Relaxed point defects in Al2CTe (I-42d)

Each is one defect in a periodic cell, named by the atoms that it adds and removes. Nearby atoms may have rearranged, and its site needn't be the most stable one. Unless it was free, the lattice is the bulk crystal's, which may come from another functional.

One interstitial H atom (Al24C12HTe12, charge +1), loosely relaxed in r2SCAN:
49
Lattice="2.7266 -8.1799 -5.0212 2.7266 8.1799 -5.0212 8.1799 -2.7266 5.0212" pbc="T T T"
C 5.443 2.711 -7.55
C 5.475 -2.764 -7.467
Te 8.164 -0.025 -7.537
Al 4.102 2.012 -6.258
Al 4.096 -3.501 -6.232
Al 6.83 -1.994 -6.233
Te 5.425 -5.508 -5.012
C 2.728 -2.734 -5.024
C 8.193 -2.733 -5.003
Te 5.47 0.016 -5.022
Te 10.883 0.018 -5.019
C 2.738 2.75 -5.022
Al 7.445 -4.087 -3.753
Al 3.492 -1.365 -3.796
Al 8.905 -1.347 -3.765
Al 7.454 1.383 -3.763
Al 3.48 4.096 -3.754
Al 3.461 -6.858 -3.734
Al 12.821 -4.129 -3.555
C 2.773 0.018 -2.56
C 8.176 -5.46 -2.518
Te 5.456 -2.731 -2.521
Te 10.898 -2.701 -2.46
C 8.194 0.02 -2.508
Te 5.479 2.753 -2.503
Al 1.448 -0.76 -1.35
Al 6.803 -6.18 -1.273
Al 4.094 -4.721 -1.278
Al 6.829 -0.729 -1.266
Al 4.117 0.752 -1.285
Al 9.556 0.759 -1.252
Al 6.831 4.738 -1.252
Al 9.534 -4.739 -1.25
H 10.318 4.508 -0.36
C 5.451 -5.445 -0.015
Te 2.717 -2.722 -0.023
Te 8.19 -2.72 -0.02
C 5.462 0.008 -0.023
Te 8.199 2.746 0.013
Al 10.173 -6.818 1.248
Al 6.187 -4.068 1.227
Al 4.704 -1.353 1.213
Al 10.189 -1.357 1.225
Al 6.178 1.372 1.239
Te 8.177 -5.442 2.484
C 5.439 -2.706 2.479
Te 8.203 0.027 2.459
Al 6.771 -1.849 3.663
C 8.16 -2.745 4.924

One interstitial H atom (Al24C12HTe12, charge -1), loosely relaxed in r2SCAN:
49
Lattice="2.7266 -8.1799 -5.0212 2.7266 8.1799 -5.0212 8.1799 -2.7266 5.0212" pbc="T T T"
C 5.464 -2.712 -7.525
Al 6.825 -1.966 -6.27
Al 4.1 2.023 -6.268
Al 4.123 -3.447 -6.242
C 2.762 -8.164 -5.003
Te 5.498 -5.432 -5
C 2.764 -2.707 -4.995
C 8.188 -2.713 -5.031
Te 5.452 0.021 -5.032
C 2.764 2.718 -4.988
Al 3.49 -6.784 -3.756
Al 8.927 -1.333 -3.804
Al 7.476 1.376 -3.803
Al 8.958 -6.778 -3.733
Al 12.906 -4.063 -3.747
Al 7.461 -4.046 -3.731
Al 3.51 -1.355 -3.726
Al 3.481 4.095 -3.75
C 8.209 0.022 -2.604
Te 5.483 -8.158 -2.492
C 2.749 -5.427 -2.497
C 8.21 -5.418 -2.487
Te 10.922 -2.688 -2.491
C 2.766 0.009 -2.476
Te 5.492 2.738 -2.503
Te 5.507 -2.673 -2.439
Te 10.918 2.708 -2.419
Al 4.126 -4.667 -1.261
Al 6.834 4.744 -1.255
Al 6.85 -6.157 -1.239
Al 9.58 -4.695 -1.225
Al 1.387 -0.738 -1.247
Al 4.136 0.747 -1.233
Al 7.007 -0.586 -1.11
Al 9.41 0.618 -1.108
Te 8.217 -8.153 0.01
C 5.48 -5.419 -0.001
Te 8.228 -2.763 0.023
Te 2.753 -2.701 0.035
C 5.477 0.042 0.035
H 8.206 0.024 -0.042
Te 8.179 2.81 -0.001
Al 10.182 -6.774 1.291
Al 6.24 -4.09 1.286
Al 10.192 -1.361 1.296
Al 4.761 -1.333 1.269
C 5.488 -2.706 2.519
Te 8.205 0.02 2.583
Al 6.845 -1.973 3.791

One interstitial H atom (Al24C12HTe12, atomic moments summing to 0.6 μB), loosely relaxed in r2SCAN:
49
Lattice="2.7266 -8.1799 -5.0212 2.7266 8.1799 -5.0212 8.1799 -2.7266 5.0212" pbc="T T T"
C 5.472 -2.702 -7.525
Al 6.832 -1.961 -6.27
Al 4.122 2.018 -6.26
Al 4.129 -3.438 -6.245
C 2.755 -8.145 -5.005
Te 5.492 -5.427 -5.01
C 2.759 -2.714 -4.984
C 8.191 -2.709 -5.03
Te 5.455 0.009 -5.026
C 2.78 2.727 -4.987
Al 3.496 -6.778 -3.755
Al 8.929 -1.335 -3.803
Al 7.47 1.369 -3.802
Al 8.935 -6.767 -3.734
Al 12.927 -4.051 -3.742
Al 7.459 -4.044 -3.74
Al 3.516 -1.36 -3.721
Al 2.048 1.362 -3.724
Al 3.493 4.107 -3.745
C 8.205 0.014 -2.598
Te 5.478 -8.155 -2.498
C 2.754 -5.429 -2.494
C 8.207 -5.408 -2.49
Te 10.907 -2.695 -2.481
C 2.772 0.002 -2.472
Te 5.498 2.74 -2.5
Te 10.892 2.743 -2.45
Te 5.517 -2.68 -2.441
Al 4.126 -4.675 -1.262
Al 6.83 4.746 -1.254
Al 6.845 -6.161 -1.245
Al 9.578 -4.711 -1.22
Al 1.39 -0.723 -1.234
Al 4.133 0.757 -1.232
Al 6.989 -0.59 -1.121
Al 9.416 0.596 -1.106
Te 8.227 -8.152 0
C 5.475 -5.429 -0.004
Te 2.744 -2.71 0.021
C 5.476 0.049 0.037
H 8.21 0.005 -0.022
Te 8.2 2.818 0.022
Te 8.241 -2.788 0.063
Al 10.191 -6.797 1.288
Al 6.185 -4.09 1.279
Al 4.743 -1.329 1.265
C 5.477 -2.699 2.512
Te 8.206 0.023 2.545
Al 6.836 -1.974 3.782

One interstitial Mg atom (Al24C12MgTe12, charge +2), loosely relaxed in r2SCAN:
49
Lattice="2.7266 -8.1799 -5.0212 2.7266 8.1799 -5.0212 8.1799 -2.7266 5.0212" pbc="T T T"
C 5.425 -2.821 -7.598
Te 8.162 -0.02 -7.541
C 5.434 2.721 -7.522
Al 6.765 -1.976 -6.298
Al 4.075 1.989 -6.27
Al 4.131 -3.47 -6.103
C 8.124 -2.733 -5.061
Te 5.463 -5.479 -4.982
C 2.716 -2.722 -4.977
C 13.621 -2.728 -5.015
Te 5.41 0.005 -5.033
Te 10.881 -0.018 -5.007
C 2.704 2.804 -4.969
Al 3.444 -6.817 -3.752
Al 8.894 -6.808 -3.758
Al 7.447 -4.092 -3.762
Al 12.887 -4.032 -3.75
Al 8.886 -1.386 -3.813
Al 7.471 1.335 -3.835
Al 3.858 4.102 -3.788
Al 3.474 -1.383 -3.722
C 8.165 -0.028 -2.565
C 8.193 -5.45 -2.506
Te 5.485 -2.735 -2.503
Te 10.884 -2.733 -2.496
C 2.732 -0.021 -2.482
Te 5.525 2.642 -2.491
C 8.154 5.444 -2.535
Al 9.588 0.713 -1.443
Al 6.707 4.812 -1.356
Al 6.829 -6.199 -1.267
Al 4.117 -4.741 -1.295
Al 6.828 -0.736 -1.265
Al 9.546 -4.724 -1.234
Al 1.341 -0.726 -1.248
Al 4.085 0.714 -1.232
Te 8.066 2.82 -0.152
Te 2.825 -2.67 -0.089
C 5.464 -5.461 -0.029
Te 8.185 -2.704 0.001
C 5.477 0.01 -0.004
Al 6.175 -4.09 1.226
Mg 9.593 1.344 1.247
Al 10.157 -6.824 1.274
Al 10.179 -1.441 1.269
Al 4.746 -1.334 1.255
Te 8.182 -5.439 2.49
Te 8.064 -0.093 2.683
Al 6.712 -2.093 3.845

One interstitial Zn atom (Al24C12Te12Zn, charge +2), loosely relaxed in r2SCAN:
49
Lattice="2.7266 -8.1799 -5.0212 2.7266 8.1799 -5.0212 8.1799 -2.7266 5.0212" pbc="T T T"
C 5.493 -2.706 -7.517
Te 8.105 0.082 -7.468
Al 6.844 -1.966 -6.257
Al 4.106 2.013 -6.281
Al 4.217 -3.369 -6.18
Te 5.369 5.416 -5.111
C 2.739 -8.177 -5.008
Te 5.501 -5.454 -4.993
C 2.772 -2.711 -5.01
C 8.225 -2.699 -5.037
Te 5.458 0.023 -5.026
C 2.747 2.754 -5.032
Al 3.439 -6.778 -3.776
Al 8.942 -6.734 -3.781
Al 7.492 -4.049 -3.774
Al 3.492 -1.336 -3.757
Al 8.956 -1.336 -3.785
Al 2.075 1.383 -3.773
Al 7.457 1.38 -3.805
Al 12.923 -4.076 -3.737
Al 3.46 4.094 -3.747
C 8.217 0.041 -2.555
C 2.721 -5.42 -2.526
C 8.214 -5.421 -2.516
Te 5.483 -2.716 -2.521
Te 10.935 -2.71 -2.513
C 2.757 0.014 -2.497
Te 5.493 2.742 -2.508
Al 6.821 -0.705 -1.399
Al 6.855 -6.147 -1.27
Al 9.662 -4.78 -1.327
Al 4.106 -4.713 -1.294
Al 1.348 -0.695 -1.283
Al 9.566 0.757 -1.271
Al 6.836 4.738 -1.274
Al 4.118 0.751 -1.248
Te 8.307 -2.725 -0.13
Te 8.194 -8.14 -0.014
C 5.46 -5.444 -0.046
Te 8.208 2.75 -0.029
C 5.49 -0.048 0.051
Al 6.189 -4.128 1.216
Al 4.324 -1.343 1.236
Al 10.18 -6.784 1.252
Zn 6.69 -1.343 1.252
C 5.462 -2.645 2.427
Te 8.169 -5.41 2.489
Te 8.316 0.044 2.622
Al 6.788 -1.982 3.882

One interstitial Zn atom (Al24C12Te12Zn), loosely relaxed in r2SCAN:
49
Lattice="2.7266 -8.1799 -5.0212 2.7266 8.1799 -5.0212 8.1799 -2.7266 5.0212" pbc="T T T"
C 5.469 -2.728 -7.555
Al 6.829 -1.971 -6.318
Al 4.087 1.987 -6.298
Al 4.176 -3.374 -6.209
C 8.172 -2.716 -5.08
Te 5.434 -0.008 -5.08
Te 5.524 -5.451 -5.009
C 2.753 -2.717 -5.005
C 2.757 2.68 -5.02
C 2.75 8.16 -5.003
Al 8.952 -1.342 -3.9
Al 7.449 1.362 -3.862
Al 3.474 -6.807 -3.765
Al 8.684 -6.621 -3.763
Al 3.47 -1.347 -3.759
Al 3.457 4.072 -3.779
Al 12.902 -4.087 -3.749
Al 7.445 -3.987 -3.748
Al 2.038 1.346 -3.719
C 8.206 -0.006 -2.714
Te 5.458 2.709 -2.552
Te 5.501 -8.157 -2.518
C 2.734 -5.445 -2.518
C 8.135 -5.338 -2.451
Te 5.425 -2.729 -2.521
Te 10.909 -2.722 -2.539
C 2.768 -0.02 -2.472
Te 10.892 2.697 -2.455
Al 6.823 -0.75 -1.528
Al 4.14 0.75 -1.254
Al 6.787 4.721 -1.298
Al 6.806 -6.147 -1.227
Al 4.072 -4.706 -1.245
Al 9.587 -4.703 -1.234
Al 1.376 -0.763 -1.248
Al 9.447 0.567 -1.231
Te 8.209 -8.142 -0.029
C 5.444 -5.418 -0.014
Te 8.21 -2.78 -0.014
Te 2.742 -2.721 0.016
C 5.532 0.011 0.006
Te 8.124 2.796 -0.009
Zn 7.746 0.036 0.467
Al 10.172 -6.793 1.277
Al 6.218 -4.113 1.273
Al 4.743 -1.371 1.266
C 5.471 -2.738 2.506
Te 8.307 -0.047 2.833
Al 6.791 -2.059 3.825

One interstitial Zn atom (Al24C12Te12Zn, charge +1, atomic moments summing to 0.4 μB), loosely relaxed in r2SCAN:
49
Lattice="2.7266 -8.1799 -5.0212 2.7266 8.1799 -5.0212 8.1799 -2.7266 5.0212" pbc="T T T"
C 5.48 -2.722 -7.542
Al 6.843 -1.965 -6.31
Al 4.085 1.989 -6.293
Al 4.173 -3.37 -6.216
C 8.186 -2.714 -5.066
Te 5.445 0.006 -5.059
Te 5.511 -5.451 -4.979
C 2.745 -2.716 -5.01
C 2.734 2.704 -5.024
C 2.745 8.16 -5.004
Al 8.966 -1.343 -3.876
Al 3.47 -6.818 -3.757
Al 8.689 -6.624 -3.769
Al 7.447 -3.994 -3.755
Al 3.468 -1.347 -3.769
Al 7.447 1.37 -3.845
Al 3.461 4.085 -3.775
Al 12.916 -4.083 -3.739
Al 2.057 1.351 -3.718
C 8.201 -0.002 -2.669
Te 5.508 -8.145 -2.511
C 2.729 -5.452 -2.518
C 8.137 -5.342 -2.453
Te 5.4 -2.782 -2.549
Te 10.918 -2.714 -2.545
C 2.771 -0.023 -2.477
Te 5.467 2.718 -2.543
Te 10.906 2.722 -2.474
C 8.194 5.44 -2.507
Al 6.746 -0.773 -1.597
Al 9.593 -4.695 -1.252
Al 9.506 0.653 -1.28
Al 4.132 0.763 -1.262
Al 6.798 4.712 -1.285
Al 6.807 -6.15 -1.227
Al 4.061 -4.729 -1.235
Al 1.384 -0.754 -1.238
Te 8.21 -8.14 -0.039
C 5.447 -5.423 -0.009
Te 2.751 -2.725 0.012
Te 8.189 -2.743 -0.02
C 5.544 -0.001 -0.001
Te 8.151 2.751 0.036
Zn 7.681 -0.047 0.45
Al 10.172 -6.803 1.268
Al 6.203 -4.106 1.27
Al 4.732 -1.379 1.273
Te 8.325 -0.048 2.823
Al 6.792 -2.052 3.823

One interstitial Ag atom (AgAl24C12Te12, charge +1), loosely relaxed in r2SCAN:
49
Lattice="2.7266 -8.1799 -5.0212 2.7266 8.1799 -5.0212 8.1799 -2.7266 5.0212" pbc="T T T"
C 5.517 -2.71 -7.526
Al 4.128 1.969 -6.306
Al 4.156 -3.42 -6.15
Al 6.81 -1.927 -6.24
Te 5.472 -5.454 -5.004
C 2.737 -2.7 -4.982
C 8.149 -2.704 -5.015
Te 5.443 0.024 -4.999
Te 10.882 -0.02 -4.97
C 2.796 2.714 -5.037
C 2.729 8.163 -5.011
Al 3.475 -6.817 -3.774
Al 8.908 -1.372 -3.759
Al 7.482 1.36 -3.782
Al 3.787 4.114 -3.791
Al 8.913 -6.796 -3.739
Al 7.455 -4.079 -3.749
Al 12.907 -4.062 -3.747
Al 3.482 -1.355 -3.724
Te 5.47 -8.171 -2.518
C 2.75 -5.454 -2.523
C 8.196 -5.43 -2.488
Te 5.491 -2.716 -2.499
Te 10.916 -2.737 -2.486
C 2.74 0.009 -2.481
C 8.181 -0.01 -2.52
Te 5.509 2.693 -2.486
C 8.14 5.45 -2.526
Al 9.615 0.703 -1.372
Al 4.133 -4.728 -1.285
Al 1.354 -0.716 -1.257
Al 6.705 4.828 -1.328
Al 6.843 -6.19 -1.245
Al 9.558 -4.703 -1.228
Al 6.836 -0.718 -1.238
Al 4.099 0.741 -1.233
Te 8.034 2.835 -0.186
Te 2.815 -2.673 -0.073
C 5.473 -5.452 -0.007
Te 8.191 -2.694 0.015
C 5.478 0.027 0.004
Al 6.181 -4.08 1.247
Al 10.183 -6.814 1.262
Al 10.199 -1.395 1.266
Al 4.753 -1.322 1.259
Ag 9.546 1.319 1.288
Te 8.191 -5.437 2.508
Te 7.979 -0.093 2.763
Al 6.712 -2.124 3.859

One interstitial Ag atom (AgAl24C12Te12, charge +3), loosely relaxed in r2SCAN:
49
Lattice="2.7266 -8.1799 -5.0212 2.7266 8.1799 -5.0212 8.1799 -2.7266 5.0212" pbc="T T T"
C 5.495 -2.744 -7.535
Al 6.839 -1.927 -6.288
Al 4.117 2 -6.286
Al 4.209 -3.316 -6.082
C 8.151 -2.722 -5.056
Te 5.423 -5.456 -5.042
C 2.724 -2.654 -4.98
Te 5.457 0.027 -5.038
C 2.768 2.776 -4.997
C 2.763 8.123 -4.974
Al 2.206 1.232 -3.86
Al 3.471 -6.809 -3.754
Al 8.78 -6.738 -3.798
Al 7.397 -4.048 -3.79
Al 8.88 -1.445 -3.772
Al 7.487 1.358 -3.828
Al 3.773 4.138 -3.774
Al 12.905 -4.101 -3.733
Al 2.062 -4.029 -3.713
Al 3.53 -1.36 -3.711
C 8.264 0.011 -2.592
Te 5.504 -8.157 -2.523
C 2.741 -5.435 -2.504
C 8.18 -5.343 -2.509
Te 5.504 -2.694 -2.487
Te 10.914 -2.692 -2.522
C 2.755 -0.004 -2.478
Te 5.511 2.671 -2.513
C 8.111 5.386 -2.517
Te 10.237 -8.234 -2.097
Al 6.816 -6.11 -1.288
Al 4.116 -4.706 -1.276
Al 6.867 -0.678 -1.284
Al 4.112 0.748 -1.258
Al 9.6 0.759 -1.338
Al 6.714 4.719 -1.305
Al 9.552 -4.639 -1.235
Al 1.409 -0.746 -1.229
Te 8.138 2.756 -0.051
Te 8.273 -8.015 -0.009
C 5.464 -5.439 -0.027
Te 2.828 -2.677 -0.04
C 5.477 0.029 -0.035
Te 8.185 -2.571 0.101
Al 6.168 -4.11 1.24
Al 4.781 -1.326 1.266
Ag 9.478 0.988 1.574
Te 8.193 -5.417 2.513
Al 6.806 -2.41 3.777

One interstitial Ag atom (AgAl24C12Te12, charge -1), relaxed in r2SCAN:
49
Lattice="2.7266 -8.1799 -5.0212 2.7266 8.1799 -5.0212 8.1799 -2.7266 5.0212" pbc="T T T"
Al 4.868 -1.286 -8.789
C 5.572 -2.689 -7.565
Al 4.096 2.016 -6.293
Al 6.873 -1.97 -6.233
Al 4.559 -3.119 -5.686
Te 5.506 -5.504 -5.06
Te 5.418 0.03 -5.074
C 8.226 -2.757 -5.037
C 2.761 -2.685 -4.945
Al 3.47 -6.794 -3.793
Al 7.503 -4.129 -3.778
Al 8.94 -1.375 -3.799
Al 7.472 1.348 -3.821
Al 3.489 4.107 -3.82
Al 3.446 -1.319 -3.694
Ag 11.514 -5.922 -2.791
Te 5.482 -2.744 -2.574
Te 10.931 -2.713 -2.559
C 8.182 -0.022 -2.577
Te 5.45 2.699 -2.604
C 8.146 5.414 -2.57
Te 5.482 -8.184 -2.54
C 2.745 -5.452 -2.53
C 8.237 -5.502 -2.549
C 2.705 0.043 -2.523
Al 6.752 4.73 -1.352
Al 6.853 -6.205 -1.298
Al 9.601 -4.765 -1.261
Al 4.127 -4.723 -1.292
Al 1.362 -0.721 -1.29
Al 6.835 -0.748 -1.302
Al 4.113 0.725 -1.314
Al 9.558 0.698 -1.33
Te 8.112 2.699 -0.279
C 5.483 -5.477 -0.058
Te 8.204 -2.781 -0.105
Te 2.737 -2.726 -0.071
C 5.447 -0.032 -0.075
Te 8.198 -8.186 -0.025
C 10.892 0.012 -0.035
Al 6.189 -4.095 1.191
Al 4.735 -1.385 1.197
Al 10.159 -1.366 1.21
Al 6.197 1.306 1.191
Al 10.204 -6.804 1.268
Te 8.089 -0.259 2.443
Te 8.196 -5.454 2.451
Al 6.751 -2.069 3.764
C 8.198 -2.701 4.977

One interstitial Ag atom (AgAl24C12Te12, atomic moments summing to 0.2 μB), relaxed in r2SCAN:
49
Lattice="2.7266 -8.1799 -5.0212 2.7266 8.1799 -5.0212 8.1799 -2.7266 5.0212" pbc="T T T"
C 5.402 -2.741 -7.553
Al 6.751 -1.978 -6.306
Al 4.106 1.963 -6.309
Al 4.1 -3.426 -6.219
C 8.085 -2.75 -5.08
Te 5.461 -5.443 -4.996
C 2.723 -2.709 -4.989
C 13.617 -2.73 -4.996
Te 5.411 -0.015 -5.045
Te 10.862 -0.005 -4.985
C 2.768 2.673 -5.013
C 8.155 2.735 -5.029
Te 5.439 5.458 -4.998
Al 8.827 -1.406 -3.865
Al 3.457 -6.806 -3.762
Al 7.434 -4.095 -3.759
Al 12.863 -4.086 -3.755
Al 7.412 1.355 -3.819
Al 3.459 4.083 -3.76
Al 8.907 -6.786 -3.714
Al 3.475 -1.386 -3.716
Al 2.089 1.29 -3.695
C 8.136 -0.038 -2.625
Te 5.441 -8.172 -2.521
C 2.731 -5.444 -2.514
C 8.163 -5.435 -2.473
Te 5.469 -2.721 -2.494
Te 10.858 -2.712 -2.522
Te 5.44 2.689 -2.548
C 8.13 5.46 -2.526
C 2.758 -0.044 -2.438
Al 9.892 0.43 -1.815
Al 4.077 -4.7 -1.255
Al 6.829 -0.715 -1.272
Al 6.69 4.768 -1.344
Al 6.798 -6.179 -1.239
Al 9.534 -4.705 -1.218
Al 1.364 -0.738 -1.199
Al 4.108 0.747 -1.211
C 5.48 0.021 0.023
Te 8.071 2.977 -0.034
Te 8.174 -2.72 0.055
Ag 8.719 0.466 0.326
Al 10.163 -6.797 1.276
Al 6.142 -4.082 1.254
Al 4.719 -1.333 1.258
Te 8.166 -5.406 2.507
Te 8.101 -0.023 2.805
Al 6.726 -2.088 3.832

One interstitial Ag atom (AgAl24C12Te12, charge +2, atomic moments summing to 0.6 μB), loosely relaxed in r2SCAN:
49
Lattice="2.7266 -8.1799 -5.0212 2.7266 8.1799 -5.0212 8.1799 -2.7266 5.0212" pbc="T T T"
C 5.464 -0.03 -10.012
C 5.503 -2.728 -7.537
Al 6.822 -1.937 -6.265
Al 4.136 1.972 -6.313
Al 4.168 -3.385 -6.135
Te 5.45 -5.446 -5.024
C 2.72 -2.689 -4.982
C 8.151 -2.714 -5.033
Te 5.455 0.019 -5.008
Te 10.9 0.02 -4.982
C 2.806 2.738 -5.04
Al 3.478 -6.812 -3.767
Al 8.848 -6.768 -3.758
Al 7.429 -4.059 -3.766
Al 8.894 -1.393 -3.77
Al 2.134 1.274 -3.829
Al 7.484 1.364 -3.801
Al 3.801 4.133 -3.79
Al 12.906 -4.084 -3.746
Al 3.5 -1.365 -3.719
Te 5.478 -8.169 -2.516
C 2.751 -5.444 -2.521
C 8.178 -5.387 -2.49
Te 5.494 -2.701 -2.503
Te 10.906 -2.729 -2.517
C 2.745 0.007 -2.48
C 8.208 0.005 -2.546
Te 5.51 2.689 -2.503
C 8.133 5.433 -2.518
Al 9.617 0.729 -1.374
Al 6.829 -6.169 -1.253
Al 4.13 -4.715 -1.286
Al 6.844 -0.695 -1.253
Al 6.719 4.776 -1.313
Al 9.547 -4.679 -1.228
Al 1.365 -0.725 -1.249
Al 4.102 0.751 -1.241
Te 2.823 -2.671 -0.071
Te 8.102 2.803 -0.106
C 5.469 -5.441 -0.013
C 5.47 0.033 -0.008
Te 8.191 -2.627 0.069
Al 10.192 -6.807 1.268
Al 6.177 -4.091 1.252
Al 4.76 -1.323 1.263
Ag 9.543 1.114 1.386
Te 8.198 -5.426 2.493
Te 7.775 -0.026 2.834
Al 6.737 -2.203 3.846

One interstitial Be atom (Al24BeC12Te12, charge +2), loosely relaxed in r2SCAN:
49
Lattice="2.7266 -8.1799 -5.0212 2.7266 8.1799 -5.0212 8.1799 -2.7266 5.0212" pbc="T T T"
C 5.377 -2.89 -7.669
Te 8.139 -0.037 -7.549
C 5.411 2.731 -7.509
Al 6.752 -2.034 -6.33
Al 4.071 -3.5 -6.189
Al 4.042 2.039 -6.232
C 8.137 -2.746 -5.066
Te 5.43 -5.475 -5.013
C 13.619 -2.726 -5.023
Te 5.41 0 -5.049
C 2.654 2.877 -4.876
Al 8.854 -6.808 -3.763
Al 7.419 -4.09 -3.771
Al 12.877 -4.063 -3.782
Al 3.459 -1.371 -3.752
Al 8.903 -1.385 -3.809
Al 7.479 1.326 -3.826
Al 3.882 4.096 -3.766
Al 3.424 -6.815 -3.744
C 8.162 -5.445 -2.514
Te 5.469 -2.722 -2.517
Te 10.892 -2.723 -2.487
C 2.72 -0.011 -2.495
C 8.179 -0.028 -2.543
Te 5.553 2.642 -2.458
Te 10.9 2.724 -2.514
Al 6.813 -6.202 -1.269
Al 4.112 -4.739 -1.292
Al 1.334 -0.726 -1.261
Al 6.816 -0.744 -1.264
Al 9.532 0.76 -1.343
Al 6.772 4.779 -1.309
Al 9.524 -4.718 -1.246
Al 4.066 0.709 -1.229
Te 2.822 -2.671 -0.081
Te 8.174 -8.193 -0.018
C 5.459 -5.462 -0.025
C 10.886 -5.45 0.016
Te 8.184 -2.706 0
C 5.456 -0.001 -0.002
Te 8.147 2.706 -0.016
Al 6.186 -4.099 1.235
Al 10.147 -6.819 1.264
Al 10.152 -1.396 1.296
Al 4.737 -1.347 1.266
Be 9.852 1.338 1.255
C 5.452 -2.737 2.498
Te 8.134 0.019 2.545
Al 6.759 -2.046 3.81

One interstitial Be atom (Al24BeC12Te12), loosely relaxed in r2SCAN:
49
Lattice="2.7266 -8.1799 -5.0212 2.7266 8.1799 -5.0212 8.1799 -2.7266 5.0212" pbc="T T T"
C 5.47 -2.732 -7.572
Al 4.128 -3.43 -6.282
Al 6.822 -1.97 -6.326
Al 4.08 1.991 -6.31
C 8.17 -2.714 -5.087
Te 5.452 -0.003 -5.086
Te 5.518 -5.458 -5.04
C 2.76 -2.743 -5.028
C 2.753 2.671 -5.016
C 8.164 2.749 -4.992
Al 8.968 -1.34 -3.912
Al 3.489 -6.803 -3.77
Al 12.918 -4.086 -3.775
Al 3.502 -1.376 -3.78
Al 7.461 1.329 -3.819
Al 3.462 4.066 -3.791
Al 8.463 -6.617 -3.728
Al 7.415 -3.955 -3.745
Al 2.082 1.318 -3.718
C 8.231 -0.043 -2.682
Te 10.912 -2.721 -2.594
Te 5.469 2.709 -2.578
Te 5.534 -8.147 -2.535
C 2.75 -5.449 -2.513
Te 5.436 -2.724 -2.503
C 2.811 -0.05 -2.477
C 8.215 5.432 -2.494
C 8.091 -5.299 -2.419
Te 10.903 2.67 -2.406
Al 6.978 -0.823 -1.377
Al 1.397 -0.771 -1.266
Al 4.207 0.715 -1.285
Al 6.786 4.709 -1.298
Al 6.795 -6.134 -1.184
Al 4.081 -4.709 -1.227
Al 9.58 -4.694 -1.228
Al 9.337 0.477 -1.089
Te 8.243 -8.142 -0.057
Te 8.247 -2.771 0.045
Te 2.772 -2.698 0.044
C 0.039 -0.005 -0.007
C 5.613 0.019 0.023
Te 8.068 2.755 0.019
Be 7.412 0.403 0.425
Al 10.176 -6.794 1.283
Al 6.241 -4.139 1.313
Al 4.784 -1.384 1.281
Te 8.287 -0.034 2.545
Al 6.848 -2.007 3.773

One interstitial Be atom (Al24BeC12Te12, charge +1, atomic moments summing to 0.4 μB), loosely relaxed in r2SCAN:
49
Lattice="2.7266 -8.1799 -5.0212 2.7266 8.1799 -5.0212 8.1799 -2.7266 5.0212" pbc="T T T"
C 5.486 -2.732 -7.564
Al 4.126 -3.426 -6.3
Al 6.839 -1.982 -6.315
Al 4.098 1.988 -6.309
C 8.194 -2.703 -5.066
Te 5.473 -0.007 -5.073
Te 5.519 -5.477 -5.046
C 2.76 -2.742 -5.041
C 2.754 2.696 -5.031
C 8.16 2.749 -4.984
Al 8.992 -1.335 -3.876
Al 3.496 -6.813 -3.765
Al 8.268 -6.631 -3.75
Al 12.93 -4.088 -3.767
Al 3.498 -1.372 -3.798
Al 7.451 1.344 -3.798
Al 3.476 4.069 -3.784
Al 7.417 -3.939 -3.741
Al 2.076 1.332 -3.745
Te 10.929 -2.729 -2.557
C 8.231 -0.025 -2.629
Te 5.541 -8.147 -2.512
C 2.754 -5.45 -2.519
Te 5.428 -2.729 -2.505
C 2.799 -0.045 -2.502
Te 5.479 2.7 -2.539
Te 10.918 2.69 -2.452
C 8.215 5.417 -2.478
C 8.081 -5.288 -2.42
Al 6.938 -0.859 -1.412
Al 1.407 -0.757 -1.259
Al 4.192 0.706 -1.309
Al 6.805 4.694 -1.27
Al 6.797 -6.125 -1.17
Al 4.079 -4.721 -1.226
Al 9.58 -4.693 -1.245
Al 9.476 0.627 -1.209
Te 8.241 -8.143 -0.057
Te 8.223 -2.76 0.023
Te 2.767 -2.708 0.022
C 0.043 -0.011 0
C 5.612 -0.007 0.021
Te 8.098 2.7 0.046
Be 7.336 0.415 0.476
Al 10.187 -6.807 1.261
Al 6.227 -4.129 1.305
Al 4.778 -1.415 1.288
Te 8.296 -0.064 2.553
Al 6.847 -2.019 3.784

One interstitial Cu atom (Al24C12CuTe12, charge +1), loosely relaxed in r2SCAN:
49
Lattice="2.7266 -8.1799 -5.0212 2.7266 8.1799 -5.0212 8.1799 -2.7266 5.0212" pbc="T T T"
C 5.504 -2.689 -7.536
Te 8.125 0.084 -7.492
Al 6.855 -1.957 -6.268
Al 4.12 2.022 -6.298
Al 4.203 -3.378 -6.221
Te 5.513 -5.436 -5.011
C 2.784 -2.698 -5.023
C 8.233 -2.692 -5.04
Te 5.48 0.041 -5.03
C 2.763 2.764 -5.049
Al 3.455 -6.767 -3.805
Al 7.507 -4.055 -3.782
Al 12.934 -4.063 -3.77
Al 3.507 -1.327 -3.77
Al 8.958 -1.326 -3.783
Al 2.071 1.394 -3.787
Al 7.475 1.408 -3.796
Al 3.478 4.109 -3.766
C 2.738 -5.412 -2.542
C 8.233 -5.429 -2.526
Te 5.502 -2.705 -2.53
Te 10.951 -2.703 -2.532
C 2.773 0.028 -2.516
C 8.217 0.049 -2.546
Te 5.497 2.762 -2.519
Al 6.868 -6.138 -1.273
Al 4.124 -4.698 -1.308
Al 9.648 -4.748 -1.315
Al 1.367 -0.683 -1.302
Al 6.838 -0.699 -1.343
Al 4.137 0.76 -1.263
Al 9.577 0.774 -1.278
Al 6.858 4.754 -1.279
Te 2.665 -2.744 -0.107
Te 8.311 -2.709 -0.115
Te 8.202 -8.138 -0.03
C 5.478 -5.418 -0.047
C 0.019 0.021 -0.022
C 5.477 -0.014 0.013
Te 8.213 2.754 -0.024
Al 10.188 -6.773 1.237
Al 6.208 -4.058 1.196
Al 4.397 -1.335 1.225
Cu 6.677 -1.308 1.242
Al 6.232 1.401 1.245
C 5.453 -2.654 2.439
Te 8.187 -5.395 2.475
Te 8.326 0.053 2.591
Al 6.813 -1.96 3.798
